Relaxed structures from a DFT study of an O vacancy holding one H in amorphous In-Zn oxide (In:Zn = 5:1)

They can include metastable forms and reference structures, such as a clean host or a free molecule. Learned potentials proposed many of the starting structures, and made any amorphous part.

A periodic cell (HIn60O101Zn12, charge +1), relaxed in r2SCAN:
174
Lattice="13.2354 0 0 0 13.2354 0 0 0 13.2354" pbc="T T T"
O 3.479 4.242 0.162
In 6.785 6.19 0.403
In 7.377 13.162 0.547
O 8.35 1.803 0.64
O 0.814 11.735 0.621
In 12.928 3.172 0.793
O 4.769 6.95 0.811
O 11.448 10.44 0.833
O 9.05 8.687 0.887
O 5.365 12.593 1.018
O 6.674 4.104 1.116
O 0.089 1.095 1.245
O 11.023 6.295 1.2
In 11.162 8.404 1.26
O 1.651 6.334 1.367
In 4.202 8.955 1.398
O 2.046 9.29 1.368
O 3.465 1.913 1.478
Zn 4.931 3.297 1.471
In 12.095 12.41 1.479
Zn 2.487 4.706 1.803
O 6.337 9.405 1.832
O 10.559 0.155 2.417
In 7.847 2.865 2.418
O 1.043 3.594 2.428
O 6.996 6.642 2.529
In 1.85 11.131 2.514
O 7.734 12.246 2.453
In 4.453 0.494 2.737
O 11.541 3.574 2.701
In 8.112 8.44 2.67
In 1.613 1.558 2.76
O 4.194 4.561 2.838
In 1.365 7.681 2.838
In 10.428 5.419 2.924
O 4.002 10.537 2.878
O 2.539 12.961 2.981
O 6.018 1.935 3.08
In 4.994 6.403 3.114
O 12.438 8.188 3.07
In 6.148 11.068 3.157
O 3.546 7.833 3.304
O 13.117 11.845 3.291
O 8.691 4.466 3.436
In 10.862 1.811 3.644
O 9.517 7.281 3.803
In 9.379 12.349 3.81
O 8.759 1.686 3.93
O 10.345 10.485 3.956
O 13.065 1.699 4.065
O 1.4 9.501 4.074
In 13.069 3.898 4.249
In 12.444 10.05 4.168
O 7.527 9.617 4.308
O 3.095 1.965 4.357
O 0.858 6.039 4.35
O 5.397 12.664 4.439
Zn 3.92 3.604 4.456
In 7.917 6.005 4.61
In 6.946 0.949 4.78
O 11.363 5.261 4.84
In 3.381 9.405 4.753
H 5.199 10.063 4.943
O 5.932 6.587 5.069
In 12.359 7.029 5.097
In 12.875 13.105 5.096
O 10.815 0.2 5.184
In 9.495 9.231 5.383
O 8.054 12.533 5.476
O 3.589 5.019 5.635
In 6.305 8.569 5.832
O 11.579 8.778 5.79
O 13.037 11.13 5.948
Zn 2.241 1.966 6.076
Zn 5.083 11.542 6.122
O 11.232 2.891 6.166
O 0.858 3.556 6.176
O 8.273 7.754 6.161
O 1.218 0.382 6.337
O 6.402 2.292 6.307
Zn 10.157 4.466 6.322
In 1.684 5.527 6.294
O 8.198 4.926 6.398
O 4.105 8.166 6.423
O 3.23 10.742 6.5
In 10.195 1.197 6.941
In 4.702 6.141 6.957
O 0.043 6.621 6.974
O 6.494 10.175 7.083
In 1.561 11.799 7.142
O 9.775 10.361 7.282
In 7.93 11.705 7.413
In 11.94 10.072 7.45
In 5.227 1.357 7.721
O 3.339 2.091 7.692
O 5.62 12.597 7.677
In 12.807 2.776 7.755
In 7.232 3.613 7.799
O 12.037 0.839 7.933
O 10.289 5.701 7.898
In 8.382 6.648 7.888
Zn 3.617 9.281 7.938
O 2.761 5.802 8.107
O 6.199 7.2 8.093
O 8.985 0.067 8.163
O 9.207 2.846 8.206
O 5.256 4.525 8.384
O 0 11.302 8.547
In 12.065 6.398 8.629
O 11.462 8.574 8.903
Zn 6.621 9.183 8.899
In 3.253 3.817 9.02
O 2.743 12.276 8.983
O 6.58 1.946 9.242
O 1.194 2.715 9.196
Zn 4.718 11.769 9.223
O 12.127 4.174 9.293
O 7.88 5.136 9.322
O 2.268 9.021 9.335
O 4.858 9.84 9.426
In 9.63 9.777 9.427
O 7.753 10.826 9.441
O 8.34 8.082 9.459
In 9.926 4.284 9.665
In 11.832 13 9.727
In 2.205 0.925 9.804
In 8.648 1.384 9.754
In 2.126 6.921 9.841
In 6.002 5.935 9.908
In 1.356 10.933 10.102
O 0.08 6.771 10.222
O 10.568 11.449 10.277
O 10.678 1.333 10.448
O 3.776 2.204 10.389
O 4.326 7.044 10.489
O 0.528 13.076 10.626
O 2.392 4.909 10.693
Zn 5.603 1.281 10.838
O 10.558 6.062 10.83
In 0.465 3.958 10.854
Zn 7.43 11.983 10.897
O 5.442 12.518 10.896
In 12.111 8.342 10.979
In 3.858 9.03 11.127
O 8.857 3.117 11.155
O 13.054 10.166 11.26
In 8.87 7.247 11.405
O 10.131 8.991 11.491
O 8.012 0.46 11.582
O 5.878 5.117 11.832
O 2.62 10.657 11.783
O 2.297 7.572 12.007
O 2.862 0.29 12.124
O 7.007 7.798 12.146
O 1.076 2.461 12.29
In 3.783 5.964 12.339
In 10.4 11.047 12.348
In 7.214 3.434 12.392
In 10.019 1.448 12.454
O 5.591 2.084 12.578
In 3.356 2.335 12.559
O 12.956 4.911 12.605
In 4.21 11.976 12.565
In 0.804 0.296 12.663
O 8.165 11.312 12.685
In 10.73 5.105 12.75
O 8.619 5.544 12.754
O 4.971 9.904 12.764
O 11.253 12.964 12.795
Zn 0.716 6.568 12.969
O 12.726 8.09 13.027
In 0.883 9.79 12.979
O 11.037 3.103 13.166
In 7.172 9.576 13.157

A periodic cell (HIn60O101Zn12, charge +1), relaxed in HSE06:
174
Lattice="13.2354 0 0 0 13.2354 0 0 0 13.2354" pbc="T T T"
O 3.459 4.266 0.132
In 6.797 6.202 0.403
O 0.806 11.726 0.619
In 7.414 13.116 0.569
O 8.342 1.756 0.658
In 12.92 3.152 0.772
O 4.779 6.968 0.806
O 11.447 10.432 0.817
O 9.069 8.719 0.94
O 5.384 12.624 0.966
O 6.682 4.101 1.091
O 0.09 1.088 1.227
O 11.009 6.291 1.222
In 11.175 8.4 1.261
O 1.624 6.351 1.389
In 4.21 8.967 1.404
O 2.059 9.307 1.366
O 3.478 1.94 1.458
Zn 4.918 3.338 1.45
In 12.092 12.391 1.461
Zn 2.467 4.716 1.782
O 6.339 9.41 1.852
In 7.833 2.856 2.401
O 1.018 3.588 2.402
O 10.589 0.102 2.465
O 6.984 6.644 2.516
In 1.861 11.133 2.518
O 7.744 12.198 2.463
In 4.48 0.493 2.672
In 1.62 1.565 2.747
O 11.518 3.557 2.725
In 8.11 8.419 2.689
O 4.185 4.592 2.823
In 10.412 5.4 2.934
In 1.369 7.693 2.852
O 4.011 10.536 2.887
O 2.564 12.976 2.883
O 6.024 1.924 3.073
In 4.998 6.418 3.114
O 12.444 8.201 3.075
In 6.167 11.044 3.207
O 3.555 7.841 3.301
O 13.128 11.825 3.277
O 8.66 4.47 3.409
In 10.851 1.787 3.627
O 9.492 7.25 3.825
In 9.381 12.327 3.831
O 8.755 1.681 3.898
O 13.057 1.691 4.046
O 10.352 10.48 4.003
O 1.419 9.505 4.072
In 13.062 3.883 4.239
In 12.448 10.043 4.173
O 3.04 2.003 4.338
O 7.534 9.589 4.323
Zn 3.875 3.636 4.436
O 0.852 6.043 4.362
O 5.403 12.677 4.407
In 7.911 5.984 4.62
In 3.395 9.406 4.75
In 6.955 0.95 4.768
O 11.364 5.253 4.835
H 5.218 10.068 4.943
O 5.946 6.592 5.062
In 12.362 7.012 5.105
In 12.864 13.093 5.06
O 10.817 0.231 5.208
In 9.509 9.208 5.399
O 8.044 12.524 5.465
O 3.571 5.054 5.623
O 11.592 8.758 5.793
In 6.323 8.564 5.857
O 13.009 11.134 5.937
Zn 2.209 1.957 6.067
Zn 5.075 11.566 6.111
O 0.832 3.558 6.172
O 8.282 7.758 6.189
O 1.21 0.349 6.29
O 6.441 2.279 6.307
O 11.242 2.898 6.253
In 1.668 5.513 6.3
Zn 10.177 4.482 6.352
O 8.212 4.928 6.406
O 4.134 8.179 6.411
O 3.22 10.741 6.494
In 4.691 6.147 6.948
In 10.232 1.196 6.987
O 0.02 6.585 6.982
O 6.514 10.19 7.079
In 1.55 11.793 7.126
O 9.792 10.355 7.288
In 11.946 10.061 7.446
In 7.958 11.702 7.402
O 3.369 2.158 7.627
In 5.227 1.381 7.698
O 5.581 12.623 7.663
In 12.803 2.784 7.784
In 7.241 3.612 7.796
O 10.286 5.709 7.936
In 8.38 6.647 7.902
Zn 3.629 9.282 7.934
O 12.047 0.841 8.005
O 2.758 5.808 8.098
O 6.196 7.196 8.082
O 8.967 0.088 8.154
O 9.201 2.853 8.243
O 5.252 4.533 8.368
O 0.051 11.236 8.523
In 12.065 6.396 8.647
O 11.462 8.581 8.909
Zn 6.635 9.207 8.897
In 3.245 3.806 9
O 2.714 12.295 8.983
O 6.566 1.956 9.224
O 1.191 2.687 9.193
Zn 4.695 11.781 9.203
O 12.136 4.174 9.319
O 7.863 5.138 9.315
O 2.3 9 9.346
In 9.644 9.773 9.43
O 4.865 9.851 9.427
O 7.786 10.835 9.43
O 8.345 8.082 9.467
In 9.914 4.288 9.682
In 2.173 0.912 9.843
In 8.626 1.39 9.76
In 2.13 6.909 9.847
In 11.816 13.02 9.794
In 5.983 5.926 9.879
In 1.376 10.911 10.089
O 0.08 6.805 10.215
O 10.607 11.424 10.295
O 3.746 2.186 10.362
O 10.64 1.33 10.478
O 4.336 7.047 10.49
O 2.38 4.897 10.655
O 0.512 13.062 10.665
Zn 5.594 1.274 10.823
O 10.542 6.033 10.849
In 0.476 3.947 10.854
Zn 7.41 11.978 10.891
O 5.431 12.514 10.878
In 12.123 8.367 10.978
In 3.866 9.029 11.118
O 8.831 3.125 11.168
O 13.104 10.147 11.258
In 8.876 7.249 11.404
O 10.14 8.982 11.491
O 7.987 0.458 11.566
O 5.891 5.157 11.82
O 2.638 10.656 11.77
O 2.313 7.548 12.002
O 2.885 0.292 12.134
O 7.046 7.818 12.184
O 1.087 2.448 12.276
In 3.81 5.989 12.342
In 7.184 3.466 12.362
In 10.37 11.039 12.362
In 9.984 1.463 12.466
O 5.563 2.152 12.52
In 3.362 2.354 12.539
In 4.23 11.968 12.544
O 12.956 4.891 12.602
In 0.86 0.283 12.689
O 8.152 11.299 12.682
In 10.727 5.109 12.769
O 8.627 5.571 12.763
O 4.971 9.898 12.768
O 11.153 12.956 12.835
Zn 0.71 6.565 12.976
O 12.729 8.098 13.024
In 0.898 9.79 12.982
O 11.021 3.107 13.18
In 7.177 9.575 13.197

A periodic cell (HIn60O101Zn12, net moment 1 μB), relaxed in r2SCAN:
174
Lattice="13.2354 0 0 0 13.2354 0 0 0 13.2354" pbc="T T T"
O 10.996 2.981 0.094
O 3.382 4.408 0.14
Zn 0.037 6.336 0.27
In 6.871 6.272 0.45
O 8.379 1.897 0.649
O 0.877 11.624 0.601
In 7.765 13.124 0.588
O 5.708 13.027 0.702
In 12.944 3.039 0.771
O 4.845 6.974 0.909
O 9.039 8.544 0.867
O 11.295 10.498 0.857
In 4.223 9.022 0.983
O 6.719 4.202 1.123
O 11.225 6.235 1.129
In 11.129 8.46 1.202
O 0.19 1.014 1.269
Zn 4.9 3.704 1.342
O 1.569 6.336 1.364
O 3.543 2.239 1.474
In 12.168 12.344 1.461
O 4.109 11.014 1.632
O 2.022 9.237 1.788
O 6.361 9.407 1.76
Zn 2.453 4.738 1.894
In 4.741 0.742 2.254
O 10.541 0.042 2.353
In 7.844 2.975 2.435
O 0.981 3.615 2.39
In 2.055 11.283 2.414
O 7.735 12.152 2.463
O 6.982 6.684 2.588
In 8.104 8.495 2.687
O 2.769 13.203 2.67
In 1.707 1.697 2.771
O 11.51 3.585 2.783
O 4.15 4.716 2.906
In 1.153 7.608 2.852
O 12.344 8.24 2.939
In 10.529 5.549 2.97
In 4.914 6.622 3.12
In 6.005 11.057 3.072
O 5.946 2.285 3.294
O 13.2 11.74 3.266
O 8.783 4.534 3.428
In 10.816 1.756 3.491
O 9.524 7.325 3.741
O 8.711 1.658 3.833
In 9.36 12.278 3.829
O 13.11 1.676 4.03
O 10.357 10.456 4.04
O 5.281 12.851 4.041
In 12.436 9.98 4.199
In 12.981 3.846 4.343
O 7.557 9.702 4.29
Zn 4.415 3.404 4.363
O 0.904 5.766 4.382
H 4.959 9.703 4.372
O 2.681 11.142 4.421
O 3.176 1.909 4.456
In 7.909 6.037 4.584
Zn 3.301 12.98 4.631
O 1.045 8.552 4.708
In 6.902 0.946 4.753
O 11.426 5.405 4.895
In 12.931 13.074 4.995
O 10.85 0.256 5.096
O 5.897 6.618 5.062
In 2.922 9.319 5.245
In 12.659 7.043 5.346
O 8.018 12.575 5.446
In 9.483 9.197 5.463
In 6.218 8.708 5.675
O 3.792 4.648 5.754
O 11.587 8.709 5.849
O 1.642 0.173 5.917
O 12.935 11.188 5.947
O 8.222 7.677 6.08
Zn 2.3 2.044 6.17
O 11.294 2.975 6.201
O 0.895 3.436 6.221
In 1.863 5.323 6.237
O 6.364 2.271 6.311
Zn 10.184 4.549 6.287
O 8.191 4.901 6.384
O 4.185 8.125 6.483
In 10.294 1.196 6.896
In 4.831 6.05 6.919
O 6.848 9.928 7.132
O 2.353 10.023 7.081
O 0.225 6.378 7.156
In 1.488 11.807 7.166
O 9.838 10.346 7.305
In 7.794 11.746 7.394
In 11.964 10.07 7.465
O 5.763 12.525 7.707
O 12.232 0.816 7.793
In 5.305 1.239 7.756
O 3.371 1.938 7.795
In 12.801 2.843 7.809
In 7.255 3.573 7.807
O 10.311 5.732 7.907
In 8.355 6.634 7.859
O 2.888 5.741 8.044
O 9.075 0.03 8.084
Zn 3.66 9.138 8.113
O 9.25 2.817 8.176
O 6.203 7.103 8.199
O 5.307 4.456 8.445
O 13.213 11.344 8.621
In 12.084 6.39 8.724
O 11.574 8.561 8.939
Zn 6.74 9.136 8.895
O 2.79 12.276 8.946
In 3.324 3.791 9.026
O 1.239 2.752 9.187
Zn 4.809 11.765 9.194
O 6.654 1.923 9.263
O 12.144 4.183 9.344
O 7.908 5.105 9.329
O 8.44 8.061 9.438
O 4.966 9.83 9.357
In 9.665 9.804 9.407
O 7.812 10.849 9.5
In 9.931 4.285 9.622
O 2.33 8.926 9.637
In 11.97 12.987 9.644
In 2.281 0.939 9.734
In 8.723 1.331 9.69
In 2.152 6.845 9.683
In 5.996 5.899 9.957
In 1.451 10.953 10.136
O 10.712 11.429 10.223
O 10.797 1.33 10.321
O 0.162 6.773 10.302
O 3.776 2.224 10.418
O 4.234 7.014 10.508
O 0.651 13.107 10.623
O 2.396 4.953 10.679
Zn 5.624 1.302 10.885
In 0.519 3.963 10.863
O 10.589 5.994 10.854
Zn 7.421 12.005 10.94
O 5.489 12.575 10.882
In 12.247 8.419 11.001
In 4.011 9.113 11.073
O 8.985 3.116 11.172
In 8.958 7.234 11.373
O 0.009 10.168 11.39
O 10.231 8.98 11.491
O 8.217 0.452 11.568
O 2.776 10.776 11.793
O 5.903 5.217 11.904
O 7.107 7.784 12.126
O 3.001 0.351 12.324
In 10.11 1.425 12.34
O 1.106 2.451 12.297
In 10.527 11.093 12.269
In 7.307 3.501 12.394
In 3.78 6.131 12.406
O 5.585 2.34 12.474
In 3.368 2.449 12.54
O 5.309 10.001 12.505
O 12.837 4.744 12.591
O 2.89 8.149 12.627
In 0.945 0.219 12.684
In 10.642 4.931 12.746
O 8.346 11.325 12.675
In 4.348 11.986 12.699
O 11.399 12.997 12.748
O 8.634 5.5 12.768
In 1.217 9.623 13.032
O 12.808 8.133 13.073
In 7.329 9.589 13.114

A periodic cell (HIn60O101Zn12, net moment 1 μB), relaxed in HSE06:
174
Lattice="13.2354 0 0 0 13.2354 0 0 0 13.2354" pbc="T T T"
O 10.995 2.988 0.091
O 3.409 4.43 0.118
Zn 0.022 6.332 0.279
In 6.874 6.272 0.456
O 0.805 11.621 0.54
In 7.716 13.111 0.591
O 8.388 1.848 0.67
In 12.947 3.02 0.743
O 5.679 13.037 0.663
O 11.275 10.493 0.846
O 4.854 7.045 0.915
O 9.045 8.619 0.927
In 4.233 9.09 0.959
O 6.737 4.194 1.104
O 11.198 6.231 1.156
In 11.133 8.465 1.21
O 3.82 11.073 1.248
O 0.192 1.007 1.252
Zn 4.918 3.668 1.337
O 3.555 2.198 1.424
O 1.53 6.324 1.401
In 12.14 12.333 1.436
O 1.953 9.21 1.762
Zn 2.453 4.732 1.861
O 6.319 9.548 1.872
In 4.722 0.685 2.243
In 2.006 11.282 2.314
In 7.851 2.953 2.422
O 0.978 3.594 2.356
O 10.637 0.052 2.462
O 7.82 12.18 2.483
O 6.972 6.692 2.571
In 8.095 8.459 2.703
O 2.742 13.191 2.689
In 1.715 1.699 2.768
O 11.506 3.581 2.833
O 4.169 4.741 2.859
In 1.126 7.624 2.853
In 10.516 5.527 2.99
O 12.329 8.249 2.951
In 4.92 6.642 3.113
O 5.96 2.249 3.243
O 13.2 11.702 3.246
O 8.752 4.534 3.404
In 6.306 11.073 3.422
In 10.829 1.774 3.562
O 9.505 7.285 3.754
O 8.727 1.67 3.861
In 9.427 12.301 3.872
O 13.123 1.671 4.046
O 5.287 12.85 4.039
O 10.392 10.48 4.121
In 12.442 9.964 4.214
O 2.838 10.987 4.195
Zn 4.362 3.442 4.321
In 13.004 3.843 4.341
O 7.668 9.628 4.347
O 3.154 1.956 4.404
O 0.886 5.74 4.403
H 5.149 9.829 4.5
In 7.923 6.019 4.607
Zn 3.297 12.839 4.599
In 6.91 0.973 4.739
O 1.033 8.518 4.736
O 11.421 5.394 4.909
In 12.942 13.036 4.932
O 5.927 6.625 5.055
O 10.872 0.266 5.165
In 2.895 9.304 5.247
O 7.893 12.462 5.346
In 12.655 7.017 5.361
In 9.516 9.179 5.505
O 3.777 4.719 5.699
In 6.244 8.666 5.73
O 1.685 0.106 5.835
O 11.611 8.693 5.865
O 12.972 11.18 5.952
Zn 2.307 2.003 6.126
O 8.258 7.657 6.115
O 0.9 3.416 6.235
In 1.851 5.303 6.245
O 6.408 2.254 6.315
O 11.315 2.972 6.267
Zn 10.209 4.553 6.331
O 8.211 4.893 6.397
O 4.158 8.106 6.447
In 4.819 6.044 6.904
In 10.347 1.213 6.963
O 2.618 10.277 7.003
O 6.88 9.924 7.136
O 0.216 6.359 7.163
In 1.46 11.871 7.222
O 9.868 10.338 7.324
In 7.75 11.77 7.381
In 11.965 10.065 7.468
In 5.298 1.267 7.746
O 3.397 1.996 7.732
O 5.744 12.556 7.704
In 12.837 2.836 7.845
In 7.27 3.571 7.805
O 12.243 0.819 7.883
In 8.352 6.629 7.886
O 9.012 0.072 8.02
O 2.881 5.723 8.036
O 10.309 5.734 7.953
Zn 3.68 9.138 8.079
O 9.258 2.828 8.218
O 6.189 7.092 8.172
O 5.301 4.452 8.415
O 13.213 11.319 8.622
In 12.089 6.386 8.734
O 11.569 8.558 8.944
Zn 6.755 9.175 8.916
In 3.305 3.77 8.999
O 2.737 12.338 8.978
O 6.651 1.938 9.239
O 1.245 2.702 9.226
Zn 4.752 11.775 9.158
O 7.889 5.104 9.329
O 4.969 9.841 9.348
O 12.156 4.177 9.361
In 9.667 9.803 9.41
O 8.422 8.064 9.459
O 2.341 8.896 9.543
O 7.838 10.876 9.482
In 9.924 4.291 9.647
In 8.698 1.323 9.684
In 2.153 6.828 9.679
In 11.946 12.985 9.711
In 2.272 0.926 9.903
In 5.964 5.876 9.917
In 1.44 10.926 10.117
O 0.16 6.789 10.292
O 10.728 11.402 10.254
O 10.735 1.297 10.352
O 3.796 2.251 10.394
O 4.232 7.003 10.506
O 2.379 4.941 10.643
O 0.592 13.083 10.678
O 5.455 12.582 10.846
Zn 5.653 1.307 10.88
In 0.524 3.966 10.868
O 10.566 5.984 10.88
Zn 7.373 11.994 10.936
In 12.223 8.407 11.007
In 4.01 9.106 11.043
O 8.964 3.13 11.189
In 8.947 7.244 11.389
O 0.052 10.098 11.366
O 8.143 0.466 11.537
O 10.218 8.974 11.492
O 2.778 10.757 11.698
O 5.922 5.263 11.887
O 2.974 0.381 12.173
O 7.154 7.812 12.22
O 1.121 2.458 12.292
In 10.446 11.089 12.293
In 10.041 1.447 12.361
O 5.59 2.382 12.445
In 7.292 3.55 12.37
In 3.82 6.168 12.424
In 3.391 2.479 12.513
O 5.335 9.976 12.462
O 12.832 4.736 12.592
O 2.895 8.15 12.596
In 4.321 11.986 12.625
In 0.969 0.22 12.705
O 8.293 11.331 12.682
In 10.638 4.938 12.769
O 8.638 5.513 12.78
O 11.235 12.992 12.807
In 1.235 9.598 13.007
O 12.78 8.122 13.072
In 7.292 9.616 13.206

A periodic cell (HIn60O101Zn12, charge -1), relaxed in r2SCAN:
174
Lattice="13.2354 0 0 0 13.2354 0 0 0 13.2354" pbc="T T T"
O 10.917 2.962 0.14
O 3.446 4.342 0.141
Zn 0 6.339 0.275
In 6.676 6.208 0.417
O 3.076 10.557 0.458
O 0.701 11.699 0.459
O 8.31 1.764 0.689
O 4.682 7.145 0.706
In 7.453 13.09 0.651
In 12.884 3.047 0.809
O 9.042 8.522 0.874
O 11.23 10.471 0.929
O 6.673 4.123 1.127
O 5.43 12.644 1.069
O 11.192 6.218 1.152
In 4.442 9.188 1.181
O 0.163 1.036 1.259
O 1.614 6.358 1.274
In 11.136 8.431 1.3
Zn 4.894 3.503 1.448
O 3.528 2.052 1.509
In 12.148 12.337 1.471
Zn 2.454 4.706 1.815
O 6.451 9.601 1.766
O 1.206 9.327 1.932
In 2 11.242 2.203
O 10.616 0.077 2.447
In 7.844 2.895 2.429
O 1.012 3.589 2.386
O 6.763 6.711 2.532
In 8.029 8.384 2.643
O 7.772 12.266 2.587
In 4.548 0.601 2.71
In 1.669 1.584 2.764
O 11.537 3.592 2.77
O 4.17 4.764 2.834
In 1.193 7.5 2.915
O 2.653 12.999 2.9
In 10.511 5.508 2.972
O 12.269 7.982 3.139
O 3.936 10.235 3.053
O 6.025 2.067 3.226
In 4.69 6.75 3.239
O 8.716 4.548 3.323
In 6.194 11.057 3.314
O 0.011 11.739 3.269
In 10.864 1.783 3.602
O 9.439 7.265 3.754
In 9.469 12.252 3.865
O 13.071 1.67 4.017
O 8.79 1.757 3.958
O 10.47 10.423 4.011
In 12.597 9.908 4.126
O 3.118 2.029 4.34
In 13.05 3.842 4.303
O 7.59 9.587 4.298
Zn 4.077 3.62 4.357
O 0.88 5.799 4.377
O 5.403 12.716 4.425
In 7.853 5.953 4.569
O 1.2 8.664 4.706
In 7.012 0.932 4.794
In 3.248 9.168 4.768
O 11.378 5.331 4.895
H 5.305 10.163 5.037
In 12.915 13.037 4.99
O 5.937 6.561 5.124
O 10.861 0.196 5.185
In 12.547 7.01 5.254
In 9.565 9.132 5.373
O 8.102 12.508 5.491
O 3.678 4.867 5.729
In 6.351 8.566 5.818
O 11.608 8.703 5.859
O 13.081 11.075 5.895
Zn 2.31 1.933 6.077
O 8.307 7.687 6.146
Zn 5.041 11.51 6.118
O 1.281 0.329 6.178
O 11.271 2.929 6.187
O 0.896 3.465 6.198
Zn 10.177 4.507 6.307
In 1.77 5.395 6.328
O 6.425 2.216 6.355
O 8.203 4.876 6.381
O 4.194 8.124 6.399
O 3.205 10.664 6.367
In 10.263 1.207 6.94
In 4.771 6.098 6.982
O 0.114 6.42 7.094
O 6.722 10.07 7.12
In 1.578 11.773 7.058
O 9.839 10.329 7.296
In 11.988 10.056 7.435
In 7.988 11.68 7.439
In 5.241 1.24 7.738
O 3.365 2.05 7.736
O 5.621 12.477 7.692
In 12.828 2.827 7.78
In 7.23 3.574 7.812
O 12.112 0.876 7.928
O 10.304 5.696 7.926
In 8.379 6.606 7.89
Zn 3.624 9.266 7.861
O 2.824 5.811 8.128
O 9.073 0.04 8.161
O 9.224 2.814 8.211
O 6.236 7.137 8.156
O 5.281 4.496 8.441
O 0.003 11.333 8.517
In 12.068 6.384 8.718
O 2.747 12.401 8.752
O 11.552 8.566 8.948
Zn 6.741 9.159 8.894
In 3.282 3.86 9.058
O 2.136 9.014 9.054
O 6.607 1.912 9.233
O 1.241 2.818 9.198
O 4.941 9.753 9.243
O 12.13 4.171 9.335
O 7.888 5.089 9.334
In 9.704 9.754 9.435
Zn 4.585 11.7 9.37
O 8.425 8.048 9.46
O 7.854 10.824 9.513
In 2.237 0.973 9.689
In 8.679 1.359 9.746
In 9.928 4.258 9.657
In 11.898 13.011 9.699
In 2.128 7.041 9.792
In 6.004 5.922 9.968
In 1.429 10.922 10.007
O 0.11 6.764 10.297
O 10.751 11.38 10.276
O 10.716 1.325 10.437
O 3.752 2.258 10.41
O 4.288 7.033 10.5
O 0.604 13.113 10.559
O 2.359 5.043 10.741
Zn 5.587 1.33 10.834
In 0.489 4.015 10.879
O 10.542 5.957 10.888
Zn 7.419 12.002 10.931
O 5.523 12.609 10.87
In 12.22 8.415 11.018
O 3.211 10.966 11.003
In 4.127 9.086 11.075
O 8.91 3.125 11.211
In 8.93 7.204 11.424
O 0.128 10.091 11.352
O 10.185 8.981 11.506
O 8.114 0.463 11.582
O 5.88 5.126 11.872
O 2.444 8.037 12.013
O 7.062 7.753 12.115
O 2.908 0.344 12.208
O 1.065 2.477 12.295
In 10.459 11.082 12.336
In 9.992 1.378 12.444
In 7.215 3.461 12.399
In 3.552 6.143 12.389
O 5.576 2.157 12.545
O 5.387 10.008 12.502
In 0.84 0.27 12.616
In 3.354 2.384 12.575
O 12.772 4.735 12.62
In 4.256 11.993 12.575
O 8.293 11.366 12.723
In 10.563 4.908 12.79
O 8.57 5.523 12.834
O 11.31 12.978 12.79
O 12.683 8.107 13.072
In 1.181 9.55 13.069
In 7.383 9.56 13.074
